Relaxed structures: Fm-3m CsF(100) on P63/mmc YCuO2(11-22)

4 cells of CsF(100) on 1 of YCuO2(11-22), with [001] along [1-100]; the film is strained by +2.4% and −0.2% in the plane and −0.2% along its normal. The learned potential PET-MAD placed the film on the substrate, for up to three pairs of terminations. DFT then relaxed up to 6 Å on each side of the interface, with the rest of the substrate held and the rest of the film rigid, and the same atoms of each slab alone.

The interface (28 Cs, 22 Cu, 28 F, 44 O and 22 Y atoms), relaxed in r2SCAN+rVV10:
144
Lattice="6.0948 0 0 0 11.8803 0 0 0 51.84" pbc="T T F"
O 0.979 6.693 6.501
Cu 1.133 8.359 7.084
O 1.173 10.129 7.475
Y 5.937 5.588 7.732
Y 3.039 11.124 7.813
O 4.909 0.304 8.116
O 3.962 6.238 8.086
Cu 3.879 7.962 8.525
Cu 4.952 2.003 8.662
O 5.035 3.776 9.018
O 4.029 9.686 9.043
Y 6.091 10.678 9.249
Y 3.103 4.872 9.479
O 1.004 5.669 9.639
O 2.049 11.663 9.663
Cu 1.038 7.432 10.148
Cu 2.096 1.5 10.213
O 2.066 3.236 10.704
O 1.016 9.149 10.726
Y 0.016 4.115 11.007
Y 3.045 10.121 11.062
O 5.08 11.089 11.339
O 4.107 5.165 11.373
Cu 5.071 0.938 11.866
Cu 4.087 6.889 11.905
O 5.079 2.67 12.409
O 4.063 8.61 12.409
Y 3.047 3.648 12.713
Y 0 9.588 12.713
O 1.016 4.626 13.016
O 2.032 10.566 13.016
Cu 2.032 0.417 13.553
Cu 1.016 6.357 13.553
O 2.032 2.148 14.09
O 1.016 8.089 14.09
Y 0 3.127 14.393
Y 3.047 9.067 14.393
O 4.063 4.105 14.696
O 5.079 10.045 14.696
Cu 4.063 5.836 15.233
Cu 5.079 11.776 15.233
O 5.079 1.627 15.77
O 4.063 7.568 15.77
Y 3.047 2.606 16.073
Y 0 8.546 16.073
O 1.016 3.584 16.377
O 2.032 9.524 16.377
Cu 1.016 5.315 16.914
Cu 2.032 11.255 16.914
O 2.032 1.106 17.451
O 1.016 7.046 17.451
Y 0 2.085 17.754
Y 3.047 8.025 17.754
O 4.063 3.063 18.057
O 5.079 9.003 18.057
Cu 4.063 4.794 18.594
Cu 5.079 10.734 18.594
O 5.079 0.585 19.131
O 4.063 6.525 19.131
Y 3.047 1.563 19.434
Y 0 7.503 19.434
O 1.03 2.559 19.73
O 2.039 8.436 19.735
Cu 2.009 10.159 20.187
Cu 1.016 4.274 20.32
O 1.99 0 20.683
O 0.984 6.005 20.824
Y 0.011 1.103 21.111
Y 3.035 6.931 21.146
O 5.055 7.971 21.421
O 4.025 1.919 21.467
Cu 3.998 3.67 21.95
Cu 5.119 9.665 22.064
O 4.039 5.393 22.489
O 5.208 11.45 22.512
Y 3.065 0.162 22.563
Y 6.051 6.463 22.902
O 1.245 1.425 22.988
O 2.029 7.425 23.135
Cu 1.2 3.204 23.273
Cu 2.219 9.152 23.638
O 1.081 4.861 23.919
O 2.185 10.876 24.209
Y 0.292 11.787 24.444
Y 2.993 5.83 24.473
O 4.824 7.037 24.662
Cu 4.808 8.846 24.794
O 5.088 10.507 25.406
F 3.698 4.322 25.988
F 0.575 0.954 26.388
F 1.934 6.527 26.397
Cs 0.552 3.848 26.552
Cs 3.625 0.188 27.066
Cs 1.095 9.213 27.081
Cs 4.471 6.758 27.593
F 3.741 9.381 27.941
Cs 0.946 0.64 30.256
F 3.992 0.726 30.314
F 0.959 3.649 30.334
Cs 4.021 3.595 30.366
Cs 1.135 6.625 30.437
F 1.002 9.559 30.397
F 4.157 6.509 30.493
Cs 4.098 9.637 30.551
F 1.002 0.66 33.358
Cs 4.05 0.66 33.358
Cs 1.002 3.63 33.358
F 4.05 3.63 33.358
F 1.002 6.6 33.358
Cs 4.05 6.6 33.358
Cs 1.002 9.57 33.358
F 4.05 9.57 33.358
Cs 1.002 0.66 36.326
F 4.05 0.66 36.326
F 1.002 3.63 36.326
Cs 4.05 3.63 36.326
Cs 1.002 6.6 36.326
F 4.05 6.6 36.326
F 1.002 9.57 36.326
Cs 4.05 9.57 36.326
F 1.002 0.66 39.295
Cs 4.05 0.66 39.295
Cs 1.002 3.63 39.295
F 4.05 3.63 39.295
F 1.002 6.6 39.295
Cs 4.05 6.6 39.295
Cs 1.002 9.57 39.295
F 4.05 9.57 39.295
Cs 1.012 0.668 42.27
F 4.04 0.664 42.327
F 0.993 3.634 42.327
Cs 4.059 3.638 42.27
Cs 1.012 6.608 42.27
F 4.04 6.604 42.327
F 0.993 9.574 42.327
Cs 4.059 9.578 42.27
F 0.997 0.658 45.16
F 4.045 3.628 45.16
F 0.997 6.598 45.16
F 4.045 9.568 45.16
Cs 4.049 0.66 45.263
Cs 1.001 3.63 45.263
Cs 4.049 6.6 45.263
Cs 1.001 9.57 45.263

The strained slab of Fm-3m CsF(100) alone (28 Cs and 28 F atoms), relaxed in r2SCAN+rVV10:
56
Lattice="6.0948 0 0 0 11.8803 0 0 0 32" pbc="T T F"
Cs 4.035 0.631 7.048
Cs 0.981 3.604 7.051
F 4.02 3.603 7.149
Cs 4.025 6.572 7.053
Cs 0.981 9.543 7.061
F 0.98 0.63 7.16
F 0.975 6.576 7.159
F 4.019 9.544 7.157
F 4.036 0.638 9.987
F 0.977 3.611 9.987
F 4.023 6.578 9.993
F 0.972 9.55 9.994
Cs 0.998 0.637 10.062
Cs 4.04 3.604 10.053
Cs 0.988 6.577 10.066
Cs 4.031 9.546 10.062
F 0.982 0.627 13.046
Cs 4.03 0.627 13.046
Cs 0.982 3.597 13.046
F 4.03 3.597 13.046
F 0.982 6.567 13.046
Cs 4.03 6.567 13.046
Cs 0.982 9.537 13.046
F 4.03 9.537 13.046
Cs 0.982 0.627 16.015
F 4.03 0.627 16.015
F 0.982 3.597 16.015
Cs 4.03 3.597 16.015
Cs 0.982 6.567 16.015
F 4.03 6.567 16.015
F 0.982 9.537 16.015
Cs 4.03 9.537 16.015
F 0.982 0.627 18.984
Cs 4.03 0.627 18.984
Cs 0.982 3.597 18.984
F 4.03 3.597 18.984
F 0.982 6.567 18.984
Cs 4.03 6.567 18.984
Cs 0.982 9.537 18.984
F 4.03 9.537 18.984
Cs 0.992 0.635 21.959
F 4.021 0.631 22.016
F 0.973 3.601 22.016
Cs 4.039 3.605 21.959
Cs 0.992 6.575 21.959
F 4.021 6.571 22.016
F 0.973 9.541 22.016
Cs 4.039 9.545 21.959
F 0.978 0.625 24.849
F 4.025 3.595 24.849
F 0.978 6.566 24.849
F 4.025 9.536 24.849
Cs 4.029 0.627 24.951
Cs 0.982 3.597 24.951
Cs 4.029 6.567 24.951
Cs 0.982 9.537 24.951
